Relaxed point defects in FeCu3Al4 (P4/mmm)

Each is one defect in a periodic cell, named by the atoms that it adds and removes. Nearby atoms may have rearranged, and its site needn't be the most stable one. Unless it was free, the lattice is the bulk crystal's, which may come from another functional.

One Fe vacancy (Al40Cu30Fe9, net moment 1.4 μB), relaxed in r2SCAN:
79
Lattice="-2.9124 8.7373 0 -8.7373 -2.9124 0 0 0 11.8737" pbc="T T T"
Fe -8.741 0.004 0
Fe -5.849 -0.016 0
Fe -2.916 -0.004 0
Fe -8.753 2.937 0
Fe -5.825 2.912 0
Fe -2.897 2.888 0
Fe -8.733 5.828 0
Fe -5.8 5.841 0
Fe -2.909 5.821 0
Al -7.321 -1.493 1.322
Al -4.369 -1.456 1.345
Al -4.378 1.445 1.336
Al -1.419 1.417 1.322
Al -7.292 1.465 1.336
Al -10.23 4.408 1.322
Al -7.272 4.38 1.336
Al -4.357 4.359 1.336
Al -1.456 4.369 1.345
Al -4.329 7.318 1.322
Cu -8.734 -0.042 2.895
Cu -5.854 -0.013 2.883
Cu -2.871 0.003 2.895
Cu -8.751 2.942 2.883
Cu -5.825 2.912 2.884
Cu -2.899 2.883 2.883
Cu -8.779 5.821 2.895
Cu -5.796 5.838 2.883
Cu -2.916 5.866 2.895
Cu 0 0 3.017
Al -4.369 -1.456 4.373
Al -7.277 1.459 4.386
Al -4.372 1.461 4.386
Al -7.278 4.364 4.386
Al -4.373 4.366 4.386
Al -1.456 4.369 4.373
Al -7.263 -1.438 4.454
Al -1.474 1.474 4.454
Al -10.176 4.351 4.454
Al -4.387 7.263 4.454
Cu -5.782 0.021 5.937
Cu -2.963 -0.003 5.937
Cu 0 0 5.937
Cu -8.74 0.05 5.937
Cu -8.716 2.87 5.937
Cu -5.825 2.912 5.937
Cu -2.934 2.955 5.937
Cu -8.687 5.827 5.937
Cu -5.868 5.804 5.937
Cu -2.91 5.775 5.937
Al -7.263 -1.438 7.42
Al -1.474 1.474 7.42
Al -10.176 4.351 7.42
Al -4.387 7.263 7.42
Al -4.369 -1.456 7.501
Al -7.277 1.459 7.488
Al -4.372 1.461 7.488
Al -7.278 4.364 7.488
Al -4.373 4.366 7.488
Al -1.456 4.369 7.501
Cu 0 0 8.857
Cu -8.734 -0.042 8.979
Cu -5.854 -0.013 8.991
Cu -2.871 0.003 8.979
Cu -8.751 2.942 8.991
Cu -5.825 2.912 8.99
Cu -2.899 2.883 8.991
Cu -8.779 5.821 8.979
Cu -5.796 5.838 8.991
Cu -2.916 5.866 8.979
Al -4.369 -1.456 10.528
Al -4.378 1.445 10.537
Al -7.292 1.465 10.537
Al -7.272 4.38 10.537
Al -4.357 4.359 10.537
Al -1.456 4.369 10.528
Al -7.321 -1.493 10.552
Al -1.419 1.417 10.552
Al -10.23 4.408 10.552
Al -4.329 7.318 10.552

One Cu vacancy (Al40Cu29Fe10, net moment 0.3 μB), relaxed in r2SCAN:
79
Lattice="-2.9124 8.7373 0 -8.7373 -2.9124 0 0 0 11.8737" pbc="T T T"
Fe -8.737 0.001 0
Fe -5.824 -0.002 0
Fe -2.914 0 0
Fe 0 0 0
Fe -8.74 2.911 0
Fe -5.825 2.912 0
Fe -2.91 2.913 0
Fe -8.736 5.825 0
Fe -5.826 5.827 0
Fe -2.912 5.823 0
Al -7.282 -1.459 1.332
Al -4.369 -1.456 1.344
Al -7.286 1.46 1.34
Al -4.373 1.451 1.34
Al -1.454 1.455 1.332
Al -10.196 4.37 1.332
Al -7.277 4.374 1.34
Al -4.363 4.365 1.34
Al -1.456 4.369 1.344
Al -4.368 7.284 1.332
Cu -8.733 -0.023 2.918
Cu -5.867 -0.026 2.917
Cu -2.889 0.005 2.918
Cu 0 0 2.931
Cu -5.825 2.912 2.893
Cu -2.886 2.871 2.917
Cu -8.763 2.954 2.917
Cu -8.76 5.82 2.918
Cu -2.917 5.848 2.918
Cu -5.783 5.851 2.917
Al -4.369 -1.456 4.393
Al -7.282 1.465 4.396
Al -4.377 1.455 4.396
Al -7.272 4.369 4.396
Al -4.368 4.36 4.396
Al -1.456 4.369 4.393
Al -7.315 -1.493 4.477
Al -1.419 1.422 4.477
Al -10.231 4.403 4.477
Al -4.334 7.318 4.477
Cu -8.734 0.02 5.937
Cu -5.814 0.007 5.937
Cu -2.932 0.004 5.937
Cu -8.731 2.902 5.937
Cu -5.825 2.912 5.937
Cu -2.919 2.923 5.937
Cu -8.718 5.821 5.937
Cu -5.835 5.818 5.937
Cu -2.916 5.805 5.937
Al -7.315 -1.493 7.397
Al -1.419 1.422 7.397
Al -10.231 4.403 7.397
Al -4.334 7.318 7.397
Al -4.369 -1.456 7.481
Al -7.282 1.465 7.478
Al -4.377 1.455 7.478
Al -7.272 4.369 7.478
Al -4.368 4.36 7.478
Al -1.456 4.369 7.481
Cu 0 0 8.943
Cu -8.733 -0.023 8.956
Cu -5.867 -0.026 8.957
Cu -2.889 0.005 8.956
Cu -5.825 2.912 8.981
Cu -2.886 2.871 8.957
Cu -8.763 2.954 8.957
Cu -8.76 5.82 8.956
Cu -2.917 5.848 8.956
Cu -5.783 5.851 8.957
Al -7.282 -1.459 10.542
Al -4.369 -1.456 10.529
Al -7.286 1.46 10.534
Al -4.373 1.451 10.534
Al -1.454 1.455 10.542
Al -10.196 4.37 10.542
Al -7.277 4.374 10.534
Al -4.363 4.365 10.534
Al -1.456 4.369 10.529
Al -4.368 7.284 10.542

One Al vacancy (Al39Cu30Fe10, net moment 0.4 μB), relaxed in r2SCAN:
79
Lattice="-2.9124 8.7373 0 -8.7373 -2.9124 0 0 0 11.8737" pbc="T T T"
Fe -8.734 -2.907 -0.001
Fe -5.824 0.004 0.001
Fe -2.911 0.007 0
Fe -5.823 2.917 0.01
Fe -2.914 2.916 0.012
Fe -8.737 5.83 0
Fe -5.821 5.832 0.013
Fe -2.909 5.829 0.012
Al -7.282 -1.45 1.343
Al -4.363 -1.438 1.347
Al -10.186 1.459 1.344
Al -7.284 1.458 1.336
Al -1.453 1.458 1.337
Al -7.287 4.377 1.349
Al -4.372 1.455 1.36
Al -10.189 4.374 1.35
Al -4.371 4.366 1.361
Al -4.358 7.292 1.353
Cu -8.719 -2.863 2.923
Cu -8.727 -0.008 2.91
Cu -5.875 -0.012 2.924
Cu -2.869 0.037 2.937
Cu -8.726 2.889 2.945
Cu -5.881 2.874 2.936
Cu -2.867 2.903 2.942
Cu -5.834 5.842 2.905
Cu -2.879 5.81 2.927
Cu -8.755 5.867 2.896
Al -4.415 -1.449 4.404
Al -4.367 1.455 4.389
Al -10.188 4.434 4.403
Al -7.285 4.381 4.397
Al -4.377 4.374 4.393
Al -4.371 7.287 4.391
Cu -7.305 -1.432 4.537
Al -7.332 1.33 4.505
Al -10.159 1.439 4.471
Al -1.327 1.511 4.504
Cu -2.92 0.003 5.92
Cu -8.73 2.941 5.925
Cu -5.817 2.907 5.919
Cu -2.924 2.918 5.921
Cu -5.834 5.833 5.924
Cu -2.919 5.858 5.929
Cu -5.766 0.026 5.968
Cu -8.714 5.805 5.96
Cu -2.938 8.682 5.97
Al -7.331 -1.402 7.316
Al -10.158 1.432 7.394
Al -7.308 1.441 7.408
Al -1.437 1.496 7.407
Al -4.357 1.469 7.488
Al -10.191 4.365 7.485
Al -7.274 4.377 7.48
Al -4.377 4.374 7.459
Al -7.259 7.284 7.48
Al -4.379 7.271 7.488
Cu -8.731 -2.871 8.936
Cu -8.729 0 8.939
Cu -5.853 -0.013 8.936
Cu -8.771 5.879 8.941
Cu -2.875 0.027 8.974
Cu -8.733 2.893 8.962
Cu -5.852 2.908 8.968
Cu -2.898 2.934 8.959
Cu -5.814 5.82 8.989
Cu -2.893 5.778 8.962
Al -7.281 -1.45 10.54
Al -4.362 -1.449 10.534
Al -10.192 1.458 10.547
Al -7.276 1.46 10.54
Al -4.371 1.461 10.534
Al -1.455 1.466 10.541
Al -10.195 4.373 10.526
Al -7.285 4.382 10.537
Al -4.371 4.37 10.55
Al -4.358 7.281 10.538
Fe -8.736 0.005 11.872
Fe -8.736 2.918 11.872
